Relaxed structures from a DFT study of the aqueous cleavage of the Si-Br bond of SiH(SiH3)2-Br (a cluster model of silicon after a halogen's etch) by HF2⁻; 3 further explicit waters

They can include metastable forms and fragments. Learned potentials proposed many of the starting structures.

The reactants' complex (1 Br, 2 F, 14 H, 3 O and 3 Si atoms, charge -1, singlet), relaxed in B3LYP-D4 in a continuum of water:
23
pbc="F F F"
Si 1.792 0.753 0.794
Si 1.166 2.467 -0.679
Si -0.236 1.863 -2.458
Br 3.17 3.121 -1.705
F -1.045 1.857 0.422
F -2.057 -0.152 0.829
O -1.242 -2.116 -0.804
O -0.883 -1.572 2.876
O 0.281 -3.431 1.072
H 1.163 -0.52 0.365
H 3.268 0.573 0.789
H 1.359 1.07 2.179
H 0.776 3.727 -0.008
H 0.479 1.986 -3.757
H -0.672 0.453 -2.302
H -1.435 2.74 -2.499
H -1.531 0.886 0.613
H -1.561 -1.363 -0.249
H -0.726 -1.698 -1.51
H -1.325 -1.02 2.197
H -0.438 -2.269 2.346
H -0.069 -4.33 1.158
H -0.236 -3.024 0.332

The products' complex (1 Br, 2 F, 14 H, 3 O and 3 Si atoms, charge -1, singlet), relaxed in B3LYP-D4 in a continuum of water:
23
pbc="F F F"
Si 2.754 1.523 0.818
Si 2.777 -0.731 0.153
Si 0.834 -1.968 0.61
Br 0.64 0.589 -1.796
F -2.665 3.722 -0.286
F 3.945 -1.431 1.124
O -3.255 -0.463 0.286
O -1.582 1.665 0.428
O -2.07 -1.342 -2.03
H 3.168 2.438 -0.276
H 1.419 1.929 1.321
H 3.724 1.7 1.938
H 3.33 -0.954 -1.203
H -0.254 -1.105 1.131
H 1.147 -2.977 1.665
H 0.346 -2.71 -0.58
H -0.882 1.398 -0.212
H -3.058 -1.092 0.997
H -2.864 -0.867 -0.529
H -2.22 0.901 0.434
H -2.218 2.863 -0.003
H -1.235 -0.822 -2.015
H -1.78 -2.266 -1.976

An intermediate (1 Br, 2 F, 14 H, 3 O and 3 Si atoms, charge -1, singlet), relaxed in B3LYP-D4 in a continuum of water:
23
pbc="F F F"
Si -1.522 2.746 1.53
Si -0.815 1.404 -0.251
Si 1.443 1.474 -0.863
Br -0.797 3.93 -1.567
F -0.883 -0.163 0.512
F 2.361 -2.761 0.206
O 1.008 -1.594 1.866
O 0.948 -2.32 -2.225
O -1.646 -2.291 -1.136
H -0.489 3.756 1.87
H -1.747 1.915 2.751
H -2.801 3.438 1.228
H -1.798 1.106 -1.313
H 2.163 0.267 -0.365
H 1.611 1.513 -2.338
H 2.108 2.659 -0.264
H 0.309 -1.067 1.422
H 1.797 -2.29 0.895
H 0.538 -2.217 2.444
H 1.502 -2.471 -1.437
H 0.03 -2.336 -1.875
H -1.494 -1.601 -0.463
H -1.825 -3.098 -0.629

An intermediate (1 Br, 2 F, 14 H, 3 O and 3 Si atoms, charge -1, singlet), relaxed in B3LYP-D4 in a continuum of water:
23
pbc="F F F"
Si -0.503 2.69 1.832
Si 0.001 1.624 -0.186
Si 2.164 1.853 -1.046
Br -0.148 4.349 -1.122
F -2.573 -3.039 0.745
F -1.84 -1.027 1.595
O 0.094 -0.097 0.395
O 0.926 -1.833 -1.273
O -0.845 -3.867 -1.165
H 0.565 3.661 2.18
H -0.58 1.696 2.943
H -1.81 3.392 1.77
H -1.099 1.473 -1.161
H 2.94 0.593 -0.843
H 2.147 2.136 -2.503
H 2.888 2.937 -0.338
H -2.242 -2.112 1.143
H -0.713 -0.493 0.906
H 0.442 -0.814 -0.263
H 1.805 -2.165 -1.033
H 0.319 -2.622 -1.24
H -1.484 -3.626 -0.456
H -0.456 -4.708 -0.88
